Relaxed point defects in Ge2SiAs3 (C2/m)

Each is one defect in a periodic cell, named by the atoms that it adds and removes. Nearby atoms may have rearranged, and its site needn't be the most stable one. Unless it was free, the lattice is the bulk crystal's, which may come from another functional.

One interstitial Ge atom (As24Ge17Si8, charge -4), loosely relaxed in r2SCAN+rVV10:
49
Lattice="-8.0372 5.6118 -0.5766 -3.0021 3.7412 9.1254 8.0372 9.3531 0.5766" pbc="T T T"
As -5.617 7.507 0.007
Ge -6.976 5.408 0.261
As 2.786 12.497 0.53
Ge 3.704 9.986 0.583
As 2.436 5.721 0.675
Ge 0.777 11.133 0.803
Ge 0.935 3.806 0.898
Ge 1 7.714 1.183
Ge -5.014 7.469 2.373
Ge -5.057 11.251 2.472
As -3.488 5.56 2.726
As -3.532 9.369 2.831
Ge 2.893 9.193 2.883
Ge 3.091 12.944 2.909
As -0.351 3.712 3.041
As -3.507 13.065 2.966
As -0.322 14.915 2.987
As -0.302 11.148 3.073
Si -7.205 7.421 3.349
As -0.545 7.439 3.328
As 4.463 11.049 3.561
Si 0.914 13.05 3.859
Si 0.774 5.593 4.035
Si 0.812 9.264 4.125
Si -3.709 5.633 5.093
Si -3.755 9.38 5.193
Si -3.833 13.129 5.295
As -7.498 7.485 5.703
As -7.465 11.182 5.825
Si 4.155 11.254 5.844
As -2.433 7.537 5.931
As -2.622 3.743 6.088
Ge -5.887 5.679 6.107
Ge -5.936 9.315 6.196
As -2.687 11.245 6.235
As 0.566 13.21 6.21
As -2.698 15.024 6.207
Ge -6.017 13.119 6.288
As 0.466 9.384 6.49
Ge 1.972 11.306 6.813
Ge -3.625 7.646 8.132
Ge -4.07 15.179 8.328
As -5.189 5.805 8.468
Ge -3.834 11.239 8.507
As -1.297 13.07 8.525
As -5.356 9.298 8.564
As -5.45 13.137 8.66
Ge 4.272 13.182 8.883
As 2.405 11.569 9.193

One interstitial Ge atom (As24Ge17Si8, charge +1, atomic moments summing to 0.5 μB), loosely relaxed in r2SCAN+rVV10:
49
Lattice="-8.0372 5.6118 -0.5766 -3.0021 3.7412 9.1254 8.0372 9.3531 0.5766" pbc="T T T"
As -5.541 7.564 -0.045
Ge -7.014 5.618 0.178
As 2.48 13.003 0.542
As 2.347 5.675 0.586
As 2.311 9.347 0.658
Ge 0.844 3.757 0.833
Ge 0.734 7.498 0.922
Ge 0.791 11.246 0.909
Ge 5.716 9.369 2.147
Ge -5.021 7.513 2.344
As -3.507 5.625 2.704
As -3.537 9.409 2.771
Ge 2.98 13.129 2.918
As -0.432 3.738 2.985
Ge 2.891 5.594 2.969
As -0.499 11.278 3.047
As -0.163 14.975 2.961
As -0.531 7.458 3.068
Ge 2.723 9.356 3.075
Si -7.205 7.569 3.348
As 4.358 11.144 3.447
As 4.327 7.531 3.461
Si 0.704 5.612 3.968
Si 0.555 9.351 4.031
Si 0.813 13.027 3.962
Si -3.774 5.631 5.066
Si -3.829 9.399 5.131
Si -3.874 13.129 5.236
As -7.52 7.477 5.691
Si 4.223 11.219 5.797
As -2.571 3.744 5.974
Ge -5.955 5.637 6.05
As -2.617 7.511 5.994
Ge -6.012 9.362 6.115
As -2.671 11.251 6.103
As -2.617 14.956 6.086
As 0.464 5.605 6.332
As 0.515 13.138 6.304
As 0.413 9.381 6.401
Ge 1.997 11.233 6.679
Ge 1.96 7.501 6.752
Ge -3.828 7.511 8.16
Ge -3.931 11.237 8.249
Ge -3.869 14.963 8.235
As -5.361 5.637 8.42
As -5.448 9.332 8.503
As -5.469 13.129 8.557
Ge 4.273 13.12 8.731
As 2.668 11.284 9.062

One interstitial Ge atom (As24Ge17Si8, charge +3, atomic moments summing to 0.6 μB), loosely relaxed in r2SCAN+rVV10:
49
Lattice="-8.0372 5.6118 -0.5766 -3.0021 3.7412 9.1254 8.0372 9.3531 0.5766" pbc="T T T"
As -5.45 7.46 -0.08
Ge -7.035 5.611 0.183
As 2.431 12.993 0.537
As 2.474 5.677 0.555
As 2.357 9.344 0.574
Ge 1.026 3.731 0.756
Ge 0.812 7.468 0.875
Ge 0.788 11.2 0.9
Ge -1.758 1.898 1.863
Ge -4.889 7.481 2.309
Ge -5.025 11.211 2.363
As -3.479 5.556 2.771
As -3.456 9.391 2.774
As -3.548 13.114 2.829
As -0.169 3.697 2.945
Ge 2.865 13.201 2.918
As -0.212 15.009 2.941
As -0.443 7.453 3.039
Ge 2.832 9.223 2.957
As -0.46 11.193 3.053
Si -7.052 7.472 3.363
As 4.093 11.204 3.552
Si 0.813 5.679 3.988
Si 0.689 9.318 4.017
Si 0.7 13.006 4.001
Si -3.758 5.58 5.137
Si -3.762 9.356 5.131
Si -3.836 13.09 5.189
As -7.47 7.471 5.684
Si 4.193 11.198 5.896
As -2.549 3.696 6.019
Ge -5.991 5.569 6.038
As -2.554 7.456 5.984
Ge -5.941 9.326 6.126
As -2.623 11.222 6.086
As -2.628 14.927 6.123
As 0.524 5.558 6.329
As 0.458 9.323 6.384
As 0.461 13.104 6.358
Ge 2.012 7.466 6.749
Ge 1.972 11.205 6.797
Ge -3.722 7.482 8.156
Ge -3.874 11.192 8.231
Ge -3.907 14.922 8.265
As -5.26 5.581 8.412
As -5.366 9.275 8.514
As -5.453 13.051 8.562
Ge 4.285 13.017 8.757
As 2.638 11.241 9.173

One interstitial Ge atom (As24Ge17Si8, charge -1, atomic moments summing to 0.6 μB), loosely relaxed in r2SCAN+rVV10:
49
Lattice="-8.0372 5.6118 -0.5766 -3.0021 3.7412 9.1254 8.0372 9.3531 0.5766" pbc="T T T"
As -5.5 7.498 -0.023
Ge -6.997 5.546 0.253
Ge -1.52 1.926 0.434
As 2.372 9.22 0.603
As 2.646 12.999 0.557
As 2.51 5.762 0.68
Ge 1.057 3.85 0.813
Ge 0.948 11.211 0.853
Ge 0.746 7.438 1.007
Ge -4.995 7.503 2.365
Ge -5.013 11.274 2.474
As -3.506 5.622 2.843
As -3.486 9.388 2.795
As -0.293 3.776 2.93
As -3.461 13.111 2.86
Ge 2.994 9.315 2.995
As -0.324 11.207 2.979
Ge 3.074 13.069 2.96
As -0.303 14.948 2.951
As -0.43 7.459 3.182
Si -7.204 7.498 3.277
As 4.539 11.168 3.428
Si 0.859 13.07 3.865
Si 0.825 5.602 4.016
Si 0.815 9.342 3.993
Si -3.814 5.638 5.209
Si -3.757 9.375 5.152
Si -3.764 13.117 5.205
As -7.534 7.54 5.605
Si 4.264 11.226 5.775
As -2.561 3.751 6.015
As -2.536 7.501 5.999
Ge -6.077 5.635 6.093
Ge -5.945 9.325 6.129
As -2.587 11.226 6.121
As -2.574 14.973 6.103
Ge -5.955 13.113 6.182
As 0.533 13.079 6.194
As 0.576 5.607 6.38
As 0.56 9.387 6.366
Ge 2.086 11.262 6.76
Ge -3.64 7.517 8.202
Ge -3.86 11.197 8.267
Ge -3.8 14.988 8.257
As -5.341 9.284 8.502
As -5.369 13.119 8.57
Ge 4.358 13.113 8.794
As 1.398 14.784 8.995
As 2.728 11.307 9.128

One interstitial Si atom (As24Ge16Si9, charge +2), loosely relaxed in r2SCAN+rVV10:
49
Lattice="-8.0372 5.6118 -0.5766 -3.0021 3.7412 9.1254 8.0372 9.3531 0.5766" pbc="T T T"
As -5.537 7.529 -0.049
Ge -7.047 5.622 0.168
As 2.383 5.674 0.545
As 2.448 13.017 0.511
As 2.344 9.334 0.652
Ge 0.887 3.756 0.828
Ge 0.755 7.487 0.902
Ge 0.808 11.224 0.9
Si 5.622 9.283 2.182
Ge -5.014 7.481 2.341
As -3.478 5.605 2.711
As -3.514 9.379 2.769
Ge 2.936 5.57 2.914
Ge 2.99 13.13 2.885
As -0.213 14.956 2.937
As -0.377 3.746 2.982
As -0.489 11.262 3.032
As -0.503 7.443 3.054
Ge 2.696 9.352 3.073
Si -7.203 7.54 3.353
As 4.309 7.547 3.488
As 4.33 11.124 3.454
Si 0.761 5.615 3.964
Si 0.543 9.342 4.04
Si 0.812 13.016 3.955
Si -3.767 5.617 5.074
Si -3.821 9.378 5.13
Si -3.859 13.123 5.269
As -7.511 7.453 5.706
Si 4.214 11.203 5.815
As -2.547 3.724 5.948
As -2.599 7.494 5.992
Ge -5.943 5.608 6.073
Ge -6 9.338 6.118
As -2.656 11.23 6.098
As -2.602 14.949 6.111
As 0.483 5.584 6.321
As 0.519 13.121 6.304
As 0.402 9.363 6.411
Ge 1.989 11.214 6.694
Ge 1.957 7.488 6.754
Ge -3.793 7.501 8.168
Ge -3.921 11.216 8.241
Ge -3.866 14.931 8.248
As -5.311 5.606 8.453
As -5.426 9.308 8.508
As -5.47 13.104 8.558
Ge 4.309 13.101 8.683
As 2.702 11.289 9.081

One interstitial Si atom (As24Ge16Si9, charge +4), relaxed in r2SCAN+rVV10:
49
Lattice="-8.0372 5.6118 -0.5766 -3.0021 3.7412 9.1254 8.0372 9.3531 0.5766" pbc="T T T"
As -5.379 7.479 -0.082
Ge -6.95 5.623 0.14
As 2.475 12.987 0.54
As 2.499 5.716 0.559
As 2.36 9.364 0.563
Ge 1.093 3.748 0.723
Ge 0.815 7.49 0.868
Ge 0.793 11.219 0.894
Si -1.78 1.901 1.909
Ge -4.882 7.518 2.324
As -3.454 9.421 2.788
As -3.575 13.115 2.832
As -0.191 3.649 2.853
As -3.534 5.587 2.866
Ge 2.989 5.598 2.941
Ge 2.829 9.239 2.943
Ge 2.859 13.222 2.919
As -0.185 15.084 2.863
As -0.45 7.494 3.025
As -0.479 11.209 3.037
Si -7.055 7.498 3.373
As 4.121 11.222 3.534
Si 0.762 5.705 3.982
Si 0.688 9.35 4.024
Si 0.657 13.023 3.992
Si -3.759 9.383 5.144
Si -3.771 5.608 5.23
Si -3.83 13.104 5.19
As -7.484 7.504 5.709
Si 4.224 11.217 5.889
As -2.517 3.719 6.01
As -2.536 7.49 5.996
Ge -6.028 5.586 6.114
Ge -5.937 9.349 6.138
As -2.614 11.243 6.092
As -2.608 14.939 6.113
As 0.518 5.573 6.328
As 0.462 9.351 6.388
As 0.44 13.114 6.369
Ge 2.017 7.494 6.741
Ge 1.987 11.23 6.769
Ge -3.666 7.55 8.173
Ge -3.874 11.221 8.231
Ge -3.901 14.943 8.252
As -5.108 5.598 8.543
As -5.359 9.299 8.534
As -5.454 13.079 8.562
Ge 4.357 12.993 8.758
As 2.659 11.271 9.155

One interstitial Si atom (As24Ge16Si9, charge -2), relaxed in r2SCAN+rVV10:
49
Lattice="-8.0372 5.6118 -0.5766 -3.0021 3.7412 9.1254 8.0372 9.3531 0.5766" pbc="T T T"
As -5.589 7.388 -0.011
Ge -7.159 5.494 0.273
As 2.334 12.836 0.51
As 2.388 5.651 0.699
Ge 0.957 3.698 0.86
Ge 0.626 7.312 1.041
Ge 0.549 11.189 0.995
Si 1.865 9.259 1.132
Ge -5.018 7.425 2.373
Ge -5.115 11.227 2.494
As -3.517 5.51 2.704
As -3.543 9.369 2.762
Ge 2.945 12.99 2.882
As -3.628 13.108 2.912
As -0.37 3.665 2.984
As -0.358 14.902 3.027
As -0.551 7.385 3.229
Si -7.215 7.409 3.344
Ge 2.761 9.303 3.304
As -0.522 11.279 3.256
As 4.4 11.097 3.416
Si 0.726 5.527 4.028
Si 0.849 13.072 4.015
Si 0.584 9.334 4.218
Si -3.761 5.598 5.071
Si -3.746 9.378 5.126
Si -3.859 13.123 5.253
As -7.498 7.479 5.696
Si 4.124 11.188 5.774
As -2.477 7.494 5.875
As -2.695 3.692 6.087
Ge -5.91 5.669 6.114
Ge -5.937 9.305 6.114
As -2.65 14.961 6.114
As -2.643 11.255 6.152
As 0.514 5.531 6.395
As 0.5 13.21 6.409
As 0.368 9.334 6.578
Ge 1.969 7.469 6.814
Ge 1.938 11.247 6.806
Ge -3.574 7.525 8.076
Ge -3.926 11.203 8.291
Ge -4.053 15.112 8.264
As -5.239 5.832 8.492
As -5.314 9.232 8.472
As -5.458 13.081 8.605
Ge 4.133 13.13 8.845
As 0.677 13.538 9.127
As 2.283 11.51 9.215

One interstitial Si atom (As24Ge16Si9, charge -4), relaxed in r2SCAN+rVV10:
49
Lattice="-8.0372 5.6118 -0.5766 -3.0021 3.7412 9.1254 8.0372 9.3531 0.5766" pbc="T T T"
As -5.544 7.268 -0.063
Ge -7.103 5.346 0.274
As 2.402 12.518 0.494
As 2.844 5.486 0.604
Ge 1.145 3.72 0.784
Ge 0.627 6.914 1.019
Ge 0.509 10.995 1.015
Si 1.784 8.983 1.063
Ge -4.947 7.381 2.318
Ge -5.012 11.177 2.43
As -3.497 5.43 2.69
As -3.451 9.288 2.809
As -0.247 3.694 2.867
Ge 2.917 12.917 2.881
As -3.641 13.115 2.993
As -0.342 14.939 3.028
Ge 2.678 9.222 3.246
Si -7.147 7.434 3.288
As -0.597 7.456 3.259
As -0.543 11.293 3.257
As 4.331 11.016 3.452
Si 0.77 5.615 3.894
Si 0.827 13.091 4.035
Si 0.524 9.369 4.226
Si -3.737 5.593 5.048
Si -3.721 9.376 5.143
Si -3.934 13.103 5.33
As -7.45 7.53 5.632
Si 4.029 11.19 5.805
As -2.462 7.498 5.877
As -2.707 3.669 6.055
Ge -5.869 5.734 6.115
Ge -5.927 9.38 6.105
As -2.662 11.26 6.157
As 0.508 5.556 6.264
As -2.808 14.981 6.251
As 0.494 13.316 6.456
As 0.267 9.452 6.552
Ge 1.859 7.533 6.841
Ge 1.864 11.324 6.87
Ge -3.546 7.757 8.11
Ge -3.964 11.391 8.356
Ge -4.197 15.13 8.392
As -5.105 5.945 8.458
As -5.404 9.369 8.467
As -5.771 13.197 8.66
Ge 4.196 13.202 8.858
As 2.31 11.636 9.264
As 0.613 13.731 9.282

One interstitial Si atom (As24Ge16Si9, charge +1, atomic moments summing to 0.5 μB), loosely relaxed in r2SCAN+rVV10:
49
Lattice="-8.0372 5.6118 -0.5766 -3.0021 3.7412 9.1254 8.0372 9.3531 0.5766" pbc="T T T"
As -5.543 7.545 -0.05
Ge -7.022 5.608 0.174
As 2.476 12.999 0.533
As 2.362 5.654 0.571
As 2.32 9.332 0.636
Ge 0.848 3.747 0.824
Ge 0.75 7.479 0.908
Ge 0.799 11.229 0.898
Ge -5.026 7.486 2.34
Si 5.738 9.324 2.272
As -3.502 5.61 2.708
As -3.532 9.376 2.766
Ge 3.003 13.106 2.908
As -0.166 14.954 2.949
As -0.415 3.736 2.981
Ge 2.926 5.576 2.951
Ge 2.754 9.34 3.047
As -0.48 11.255 3.043
As -0.505 7.447 3.059
Si -7.209 7.555 3.35
As 4.413 11.102 3.427
As 4.376 7.53 3.451
Si 0.735 5.603 3.957
Si 0.589 9.337 4.019
Si 0.829 13.005 3.959
Si -3.783 5.615 5.072
Si -3.83 9.375 5.126
Si -3.847 13.121 5.231
As -7.523 7.463 5.696
Si 4.229 11.2 5.787
As -2.586 3.73 5.988
As -2.62 7.49 5.998
Ge -5.956 5.621 6.068
Ge -6.011 9.347 6.112
As -2.662 11.226 6.089
As -2.608 14.949 6.101
As 0.476 5.596 6.317
As 0.523 13.116 6.299
As 0.43 9.36 6.386
Ge 1.979 7.485 6.736
Ge 2.009 11.214 6.686
Ge -3.838 7.491 8.16
Ge -3.918 11.221 8.238
Ge -3.877 14.965 8.239
As -5.375 5.617 8.454
As -5.444 9.324 8.5
As -5.459 13.114 8.544
Ge 4.255 13.109 8.748
As 2.654 11.29 9.098

One interstitial Si atom (As24Ge16Si9, charge +3, atomic moments summing to 0.6 μB), relaxed in r2SCAN+rVV10:
49
Lattice="-8.0372 5.6118 -0.5766 -3.0021 3.7412 9.1254 8.0372 9.3531 0.5766" pbc="T T T"
As -5.432 7.485 -0.072
Ge -7.009 5.632 0.175
As 2.453 13.016 0.544
As 2.479 5.7 0.57
As 2.367 9.363 0.568
Ge 1.04 3.751 0.753
Ge 0.816 7.49 0.877
Ge 0.803 11.225 0.901
Si -1.722 1.905 1.891
Ge -4.892 7.515 2.323
Ge -5.04 11.219 2.379
As -3.484 5.593 2.797
As -3.448 9.415 2.778
As -3.544 13.113 2.828
As -0.198 3.679 2.915
Ge 2.863 9.245 2.947
Ge 2.885 13.224 2.923
As -0.22 15.049 2.911
As -0.432 7.491 3.042
As -0.451 11.212 3.051
Si -7.055 7.487 3.369
As 4.16 11.227 3.525
Si 0.791 5.698 3.992
Si 0.719 9.35 4.015
Si 0.706 13.024 4
Si -3.765 9.378 5.136
Si -3.774 5.607 5.162
Si -3.828 13.107 5.188
As -7.48 7.492 5.696
Si 4.225 11.22 5.882
As -2.541 3.73 6.022
As -2.557 7.479 5.994
Ge -6.001 5.588 6.089
Ge -5.943 9.344 6.128
As -2.617 11.239 6.087
As -2.611 14.942 6.118
As 0.517 5.579 6.339
As 0.474 9.349 6.378
As 0.463 13.119 6.364
Ge 2.021 7.484 6.743
Ge 1.993 11.226 6.772
Ge -3.707 7.519 8.17
Ge -3.87 11.214 8.23
Ge -3.89 14.942 8.259
As -5.211 5.602 8.51
As -5.365 9.3 8.52
As -5.444 13.077 8.558
Ge 4.309 13.027 8.764
As 2.652 11.26 9.152

One interstitial Si atom (As24Ge16Si9, charge -1, atomic moments summing to 0.5 μB), loosely relaxed in r2SCAN+rVV10:
49
Lattice="-8.0372 5.6118 -0.5766 -3.0021 3.7412 9.1254 8.0372 9.3531 0.5766" pbc="T T T"
As -5.603 7.4 0.004
Ge -7.181 5.515 0.292
As 2.315 12.871 0.553
As 2.389 5.643 0.695
Ge 0.941 3.703 0.889
Ge 0.626 7.31 1.034
Ge 0.536 11.216 1.016
Si 1.842 9.274 1.108
Ge -5.033 7.431 2.39
Ge -5.105 11.223 2.494
As -3.512 5.532 2.719
As -3.546 9.357 2.785
Ge 2.949 13.02 2.92
As -3.609 13.102 2.91
As -0.378 3.685 3.012
As -0.402 14.947 3.025
As -0.53 7.394 3.227
Ge 2.81 9.317 3.254
As -0.564 11.257 3.253
Si -7.229 7.428 3.367
As 4.421 11.135 3.435
Si 0.782 13.084 3.938
Si 0.741 5.539 4.041
Si 0.616 9.33 4.178
Si -3.729 5.597 5.087
Si -3.758 9.368 5.152
Si -3.848 13.109 5.259
As -7.502 7.468 5.721
Si 4.189 11.178 5.793
As -2.494 7.492 5.946
As -2.651 3.691 6.094
Ge -5.888 5.674 6.094
Ge -5.951 9.303 6.129
As -2.632 14.94 6.147
As -2.647 11.241 6.173
Ge -6.059 13.077 6.233
As 0.57 13.183 6.311
As 0.514 5.537 6.401
As 0.396 9.335 6.539
Ge 1.981 11.218 6.765
Ge -3.625 7.538 8.138
Ge -3.947 11.198 8.302
Ge -4.041 15.079 8.275
As -5.247 5.777 8.486
As -5.364 9.241 8.499
As -5.475 13.083 8.607
Ge 4.152 13.106 8.83
As 0.577 13.543 8.949
As 2.334 11.451 9.162

One interstitial As atom (As25Ge16Si8, charge +1), relaxed in r2SCAN+rVV10:
49
Lattice="-8.0372 5.6118 -0.5766 -3.0021 3.7412 9.1254 8.0372 9.3531 0.5766" pbc="T T T"
As -5.581 7.545 0.048
Ge -7.092 5.633 0.311
As 2.415 5.657 0.596
As 2.383 9.4 0.644
As 2.457 13.083 0.636
Ge 0.859 3.78 0.91
Ge 0.844 7.525 0.935
Ge 0.822 11.281 0.957
As -1.913 13.95 1.676
Ge -5.012 7.51 2.43
Ge -5.077 11.148 2.389
As -3.481 5.64 2.798
As -3.46 9.372 2.821
Ge 2.855 9.502 3.031
Ge 3.068 13.089 3.016
As -0.378 3.775 3.079
As -0.394 7.503 3.089
As -0.448 11.294 3.109
As -0.145 14.957 3.154
As 4.593 11.201 3.326
Si -7.182 7.598 3.479
As 4.207 7.557 3.521
Si 0.796 5.644 4.013
Si 0.703 9.392 4.034
Si 0.902 13.019 4.056
Si -3.745 5.642 5.157
Si -3.768 9.379 5.185
Si -3.752 13.116 5.295
Si 4.31 11.241 5.7
As -7.473 7.502 5.823
As -2.535 3.753 6.033
As -2.572 7.503 6.092
As -2.559 11.218 6.122
As -2.516 14.975 6.072
Ge -5.922 5.626 6.163
Ge -5.949 9.372 6.186
Ge -5.98 13.11 6.197
As 0.545 5.624 6.373
As 0.521 9.369 6.394
As 0.564 13.117 6.385
Ge 2.076 11.229 6.608
Ge -3.817 7.49 8.244
Ge -3.764 14.945 8.219
Ge -3.822 11.223 8.274
As -5.346 5.605 8.543
As -5.379 9.36 8.568
As -5.358 13.117 8.572
Ge 4.272 13.117 8.769
As 2.728 11.209 8.97

One interstitial As atom (As25Ge16Si8, charge +3), loosely relaxed in r2SCAN+rVV10:
49
Lattice="-8.0372 5.6118 -0.5766 -3.0021 3.7412 9.1254 8.0372 9.3531 0.5766" pbc="T T T"
As -5.513 7.559 -0.071
Ge -7.002 5.635 0.113
As 2.376 5.707 0.522
As 2.461 13.007 0.494
As 2.311 9.345 0.664
Ge 0.895 3.774 0.804
Ge 0.725 7.498 0.908
Ge 0.791 11.245 0.911
Ge -5.007 7.486 2.319
As 5.633 9.232 2.294
As -3.464 5.622 2.693
As -3.512 9.391 2.766
Ge 2.919 5.553 2.884
Ge 2.992 13.167 2.866
As -0.13 14.961 2.902
As -0.376 3.766 2.96
As -0.535 11.293 3.024
As -0.544 7.448 3.054
Ge 2.59 9.379 3.087
Si -7.198 7.586 3.354
As 4.193 7.595 3.535
As 4.236 11.112 3.517
Si 0.745 5.639 3.964
Si 0.805 13.005 3.962
Si 0.454 9.36 4.052
Si -3.757 5.637 5.058
Si -3.825 9.395 5.129
Si -3.852 13.148 5.321
As -7.508 7.466 5.7
As -2.521 3.751 5.93
Si 4.217 11.221 5.876
As -2.596 7.513 5.983
Ge -5.933 5.624 6.059
Ge -6.003 9.358 6.114
As -2.657 11.241 6.111
As -2.587 14.969 6.146
As 0.474 5.6 6.319
As 0.503 13.157 6.306
As 0.373 9.383 6.43
Ge 1.951 11.242 6.7
Ge 1.937 7.509 6.757
Ge -3.792 7.52 8.156
Ge -3.944 11.231 8.246
Ge -3.877 14.934 8.267
As -5.296 5.62 8.435
As -5.437 9.316 8.506
As -5.495 13.122 8.564
Ge 4.336 13.135 8.658
As 2.736 11.319 9.067

One interstitial As atom (As25Ge16Si8, charge -1), loosely relaxed in r2SCAN+rVV10:
49
Lattice="-8.0372 5.6118 -0.5766 -3.0021 3.7412 9.1254 8.0372 9.3531 0.5766" pbc="T T T"
As -5.458 7.507 -0.009
As -1.417 1.939 0.22
Ge -6.843 5.468 0.266
As 2.724 12.892 0.544
As 2.27 9.193 0.632
As 2.492 5.762 0.699
Ge 0.909 11.208 0.827
Ge 1.071 3.831 0.861
Ge 0.696 7.41 1.035
Ge -4.994 7.496 2.389
Ge -5.019 11.275 2.497
As -3.508 5.61 2.842
As -3.496 9.385 2.816
Ge 3.077 13.043 2.942
As -3.471 13.11 2.874
As -0.279 14.951 2.891
As -0.299 3.775 2.965
Ge 2.981 9.317 3
As -0.338 11.198 2.971
As -0.443 7.457 3.222
Si -7.206 7.482 3.299
As 4.549 11.16 3.416
Si 0.843 13.067 3.812
Si 0.821 5.599 4.043
Si 0.809 9.35 4.013
Si -3.857 5.615 5.2
Si -3.775 9.384 5.171
Si -3.765 13.135 5.222
As -7.539 7.524 5.64
Si 4.269 11.23 5.759
As -2.524 3.773 5.953
As -2.577 7.482 6.001
Ge -6.111 5.574 6.092
Ge -5.964 9.325 6.143
As 0.469 13.08 6.109
As -2.579 14.994 6.115
As -2.614 11.231 6.153
Ge -5.952 13.126 6.207
As 0.568 5.616 6.405
As 0.568 9.404 6.39
Ge 2.073 11.325 6.722
Ge -3.604 7.63 8.218
Ge -3.9 11.227 8.292
Ge -3.873 15.134 8.265
As -5.385 9.294 8.528
As -5.365 13.173 8.586
Ge 4.563 13.095 8.789
As 1.531 14.382 8.979
As 2.615 11.632 9.085

One interstitial As atom (As25Ge16Si8, charge -3), relaxed in r2SCAN+rVV10:
49
Lattice="-8.0372 5.6118 -0.5766 -3.0021 3.7412 9.1254 8.0372 9.3531 0.5766" pbc="T T T"
As -5.485 7.498 -0.086
Ge -6.838 5.436 0.226
As -1.521 1.882 0.472
As 2.715 12.809 0.545
As 2.421 5.718 0.619
Ge 0.936 3.777 0.674
As 2.221 9.169 0.686
Ge 0.862 11.186 0.875
Ge 0.658 7.361 1.025
Ge -4.914 7.479 2.293
As -3.338 5.61 2.624
As -3.48 9.422 2.775
As -0.225 3.73 2.93
Ge 3.175 13.045 2.92
As -3.48 13.113 2.882
As -0.185 14.911 2.915
Ge 3.011 5.665 2.992
Ge 2.938 9.295 3.042
As -0.283 11.272 3.085
As -0.467 7.451 3.23
Si -7.106 7.448 3.287
As 4.544 11.099 3.465
Si 0.996 13.102 3.915
Si 0.829 5.595 3.985
Si 0.783 9.362 4.076
Si -3.801 5.696 4.976
Si -3.748 9.389 5.134
Si -3.785 13.155 5.236
As -7.5 7.516 5.602
Si 4.209 11.265 5.816
As -2.469 7.51 5.867
As -2.6 3.823 5.982
Ge -5.958 9.33 6.095
As -2.611 11.253 6.144
Ge -5.978 13.143 6.215
As 0.648 13.287 6.211
As -2.618 15.017 6.155
As 0.576 5.621 6.347
Ge -5.836 5.797 6.308
As 0.535 9.438 6.444
Ge 2.037 11.382 6.799
Ge -3.866 7.344 7.97
Ge -3.918 11.184 8.272
Ge -3.943 15.159 8.313
As -5.384 9.238 8.468
As -5.375 13.126 8.589
Ge 4.458 13.141 8.84
As 2.477 11.729 9.188
As 1.461 14.276 9.245

One interstitial As atom (As25Ge16Si8, charge +2, atomic moments summing to 0.5 μB), relaxed in r2SCAN+rVV10:
49
Lattice="-8.0372 5.6118 -0.5766 -3.0021 3.7412 9.1254 8.0372 9.3531 0.5766" pbc="T T T"
As -5.514 7.557 0.023
Ge -7.003 5.635 0.249
As 2.412 5.669 0.584
As 2.51 13.051 0.6
As 2.393 9.356 0.667
Ge 0.891 3.766 0.89
Ge 0.815 7.51 0.948
Ge 0.869 11.256 0.943
As 5.901 8.695 2.272
Ge -4.974 7.498 2.409
Ge -5.081 11.132 2.372
As -3.441 5.63 2.777
As -3.451 9.38 2.831
Ge 3.073 13.113 2.983
As -0.355 3.761 3.056
As -0.436 7.475 3.097
Ge 2.774 9.467 3.07
As -0.444 11.298 3.072
As -0.1 14.955 3.069
As 4.507 11.158 3.404
Si -7.15 7.593 3.453
As 4.182 7.553 3.576
Si 0.793 5.634 4.02
Si 0.898 13.012 4.027
Si 0.621 9.379 4.05
Si -3.72 5.639 5.136
Si -3.771 9.384 5.193
Si -3.769 13.123 5.35
As -7.463 7.476 5.795
Si 4.293 11.228 5.766
As -2.499 3.745 5.994
Ge -5.896 5.616 6.138
As -2.56 7.506 6.075
As -2.518 14.976 6.115
Ge -5.953 9.361 6.183
As -2.576 11.221 6.153
Ge -6.013 13.112 6.216
As 0.534 5.608 6.378
As 0.481 9.377 6.42
As 0.565 13.13 6.362
Ge 2.052 11.228 6.651
Ge -3.791 7.491 8.231
Ge -3.857 11.216 8.292
Ge -3.765 14.923 8.26
As -5.295 5.586 8.516
As -5.389 9.332 8.57
As -5.389 13.119 8.594
Ge 4.359 13.114 8.732
As 2.783 11.241 9.015

One interstitial As atom (As25Ge16Si8, charge -2, atomic moments summing to 0.4 μB), relaxed in r2SCAN+rVV10:
49
Lattice="-8.0372 5.6118 -0.5766 -3.0021 3.7412 9.1254 8.0372 9.3531 0.5766" pbc="T T T"
As -5.457 7.496 -0.045
As -1.424 1.942 0.256
Ge -6.844 5.461 0.252
As 2.723 12.88 0.534
As 2.255 9.201 0.643
As 2.49 5.775 0.685
Ge 1.083 3.824 0.835
Ge 0.897 11.217 0.837
Ge 0.691 7.409 1.037
Ge -4.951 7.479 2.352
Ge -5.004 11.277 2.482
As -3.425 5.602 2.741
As -3.478 9.391 2.8
Ge 3.113 13.046 2.929
As -3.462 13.11 2.878
As -0.24 14.941 2.91
As -0.244 3.753 2.967
Ge 2.97 9.308 3.01
As -0.308 11.224 3.006
As -0.436 7.456 3.235
Si -7.147 7.457 3.321
As 4.555 11.139 3.406
Si 0.899 13.078 3.855
Si 0.841 5.596 4.034
Si 0.809 9.356 4.044
Si -3.881 5.63 5.102
Si -3.79 9.378 5.154
Si -3.788 13.139 5.225
As -7.55 7.508 5.652
Si 4.223 11.239 5.748
As -2.566 3.785 5.926
As -2.58 7.473 5.959
Ge -5.973 9.31 6.143
As -2.626 11.231 6.139
As 0.458 13.117 6.145
As -2.616 15.008 6.118
Ge -6.077 5.584 6.154
Ge -5.975 13.125 6.22
As 0.56 5.605 6.396
As 0.536 9.406 6.418
Ge 2.038 11.34 6.745
Ge -3.607 7.595 8.187
Ge -3.904 11.22 8.286
Ge -3.906 15.155 8.282
As -5.372 9.277 8.526
As -5.37 13.16 8.598
Ge 4.538 13.112 8.781
As 2.565 11.685 9.112
As 1.497 14.365 9.073
